Relaxed point defects in CsTeNbO6 (Imma)

Each is one defect in a periodic cell, named by the atoms that it adds and removes. Nearby atoms may have rearranged, and its site needn't be the most stable one. Unless it was free, the lattice is the bulk crystal's, which may come from another functional.

One O vacancy (Cs8Nb8O47Te8), relaxed in r2SCAN:
71
Lattice="-7.3682 -7.2418 0 14.7363 0 0 0 0 10.3514" pbc="T T T"
Te -0.043 -3.623 0.018
Te 7.366 -0.006 0.013
Te 7.413 -7.18 0.075
O 7.399 -1.825 0.727
O -0.068 -1.872 0.759
O 5.702 -6.777 1.138
O -1.466 -4.115 1.22
O 8.716 -4.132 1.21
O -1.39 -6.886 1.277
O 1.32 -6.85 1.32
O 1.284 -4.055 1.319
O 6.018 -3.997 1.295
Cs 3.738 -1.892 1.252
Cs 11.052 -1.806 1.259
O -3.832 -5.612 1.871
O 3.612 -5.358 1.937
Nb 5.52 -5.495 2.519
Nb -1.825 -5.472 2.591
Nb 1.862 -5.423 2.595
Nb 9.278 -5.266 2.706
O 7.399 -5.718 2.972
O -0.091 -5.441 3.262
O -2.458 -4.041 3.838
O -5.125 -6.798 3.934
O -2.398 -6.842 3.893
O 2.309 -6.833 3.932
O 5.022 -6.844 3.892
O 5.038 -4.048 3.892
Cs 7.295 -1.703 3.931
O 2.285 -4.049 3.955
O 9.605 -3.94 3.97
Cs -0.012 -1.852 3.985
O 3.658 -1.81 4.432
O 11.052 -1.807 4.476
Te 3.688 -7.23 5.189
Te -3.651 -3.591 5.239
Te 3.7 -3.621 5.173
Te 3.634 -0.01 5.177
O -3.732 -5.418 5.876
O 3.723 -5.431 5.911
Cs 7.401 -5.439 6.442
O -2.247 -3.23 6.425
O 5.098 -3.178 6.399
O 2.308 -0.409 6.445
O 5.041 -0.378 6.414
O 12.445 -0.417 6.426
Cs 0.084 -5.401 6.503
O 2.382 -3.218 6.468
O 9.717 -3.207 6.482
O 9.714 -0.39 6.469
O 0.047 -1.845 7.093
O 7.41 -1.779 7.109
Nb -1.687 -1.768 7.748
Nb 5.636 -1.777 7.689
Nb 9.331 -1.783 7.847
Nb 1.956 -1.813 7.872
O 3.733 -1.798 8.428
O 11.1 -1.79 8.427
Cs -3.623 -5.405 9.035
O 1.426 -0.385 9.041
Cs 3.767 -5.441 9.082
O -1.362 -3.237 9.053
O 1.371 -3.217 9.136
O 8.741 -3.175 9.104
O 5.971 -3.128 9.097
O 6.037 -0.371 9.064
O 8.767 -0.388 9.127
O 13.5 -0.428 9.078
O 7.252 -5.351 9.525
O 0.007 -5.435 9.659
Te 7.335 -3.621 10.318
